Relaxed structures: In0.6875Ga0.3125As/In0.3125Al0.6875As0.75Sb0.25 on In0.625Al0.375As(001)

Each layer is strained to the substrate's lattice, and an alloy is one quasirandom cell.

Bulk In0.3125Al0.6875As0.75Sb0.25, strained in its (001) plane (11 Al, 12 As, 5 In and 4 Sb atoms), relaxed in r2SCAN+rVV10:
32
Lattice="8.3835 0 0 0 8.3835 0 0 0 11.7876" pbc="T T T"
Al 0.079 4.201 0.574
Al 4.12 4.183 0.566
Al 4.195 -0.001 0.679
In 8.356 8.367 0.722
As 2.11 4.164 1.998
As 2.212 0.016 2.071
Sb 6.278 4.257 2.107
As 6.143 8.309 2.157
In 2.214 6.284 3.573
In 6.253 1.998 3.742
In 2.138 2.079 3.655
Al 6.143 6.397 3.663
Sb 8.315 6.428 5.127
As 0.027 1.926 5.218
As 4.258 6.342 5.247
As 4.172 2.064 5.332
Al 4.208 4.216 6.534
In 8.373 4.112 6.609
Al 4.193 0.001 6.74
Al 0.012 0.066 6.816
As 2.118 0.009 8.165
As 6.277 0.018 8.179
Sb 2.21 4.197 8.216
Sb 6.176 4.187 8.236
Al 2.122 6.411 9.643
Al 2.137 1.984 9.659
Al 6.255 1.995 9.677
Al 6.265 6.398 9.659
As 0.014 6.245 10.949
As 0.007 2.135 10.97
As 4.193 2.034 11.066
As 4.18 6.344 11.051

A superlattice of the two layers (15 Al, 42 As, 6 Ga, 27 In and 6 Sb atoms), relaxed in r2SCAN:
96
Lattice="8.3835 0 0 0 8.3835 0 0 0 35.6129" pbc="T T T"
Ga 4.183 0.001 0.694
In 8.378 4.135 0.735
In 4.21 4.214 0.688
In 0.029 0.065 0.824
As 2.248 0.002 2.226
As 6.156 0.03 2.188
As 2.116 4.196 2.236
As 6.278 4.163 2.252
In 6.251 6.294 3.729
In 2.167 2.111 3.794
In 6.223 2.092 3.816
In 2.144 6.28 3.789
As 8.364 6.298 5.243
As 0.008 2.088 5.276
As 4.189 2.204 5.449
As 4.226 6.184 5.372
In 8.362 4.21 6.818
In 4.212 8.358 6.825
In 8.359 8.368 6.809
Ga 4.216 4.224 6.856
As 6.188 4.192 8.343
As 2.196 4.291 8.259
As 2.089 8.284 8.311
As 6.289 0 8.395
In 2.126 2.098 9.712
Ga 6.248 2.093 9.716
Ga 2.13 6.288 9.704
Ga 6.258 6.288 9.709
As 0.002 6.261 10.993
As 8.278 2.114 11.08
As 4.195 6.375 11.106
As 4.288 1.992 11.191
In 4.206 4.205 12.588
In 8.363 4.213 12.611
Ga 4.225 8.355 12.601
In 8.355 8.353 12.567
As 2.186 8.379 13.996
As 2.104 4.175 14.112
As 6.272 4.207 14.148
As 6.2 8.345 14.081
In 2.121 2.052 15.625
In 6.262 2.08 15.635
In 2.134 6.31 15.601
In 6.247 6.281 15.696
As 0.002 2.147 17.168
As 4.189 2.071 17.232
As 0.031 6.207 17.152
As 4.154 6.283 17.264
Al 0.087 4.188 18.546
Al 4.108 4.163 18.552
Al 4.189 8.382 18.569
In 8.358 8.356 18.646
As 2.221 0.015 19.977
As 2.106 4.15 19.966
Sb 6.279 4.252 20.053
As 6.132 8.304 20.053
In 2.216 6.294 21.49
In 2.139 2.058 21.581
Al 6.136 6.405 21.571
In 6.249 1.982 21.651
Sb 8.309 6.436 23.022
As 0.021 1.916 23.118
As 4.175 2.056 23.239
As 4.26 6.345 23.151
Al 4.208 4.215 24.42
In 8.37 4.112 24.486
Al 4.193 8.382 24.632
Al 0.009 0.064 24.708
As 2.115 0.011 26.034
As 6.277 0.018 26.052
Sb 2.208 4.2 26.086
Sb 6.175 4.188 26.111
Al 2.135 1.984 27.516
Al 6.254 1.994 27.536
Al 2.121 6.418 27.5
Al 6.263 6.403 27.517
As 0.005 2.14 28.813
As 0.012 6.25 28.79
As 4.191 2.028 28.908
As 4.179 6.361 28.893
Al 0.075 4.208 30.19
Al 4.117 4.189 30.153
Al 4.195 0.005 30.32
In 8.357 8.371 30.339
As 2.122 4.177 31.575
As 2.201 0.024 31.694
Sb 6.258 4.273 31.69
As 6.159 8.326 31.782
In 2.137 2.114 33.238
In 2.221 6.275 33.165
In 6.259 2.035 33.339
Al 6.143 6.397 33.258
Sb 8.316 6.325 34.698
As 0.037 2.07 34.787
As 4.259 6.392 34.818
As 4.167 2.013 34.893
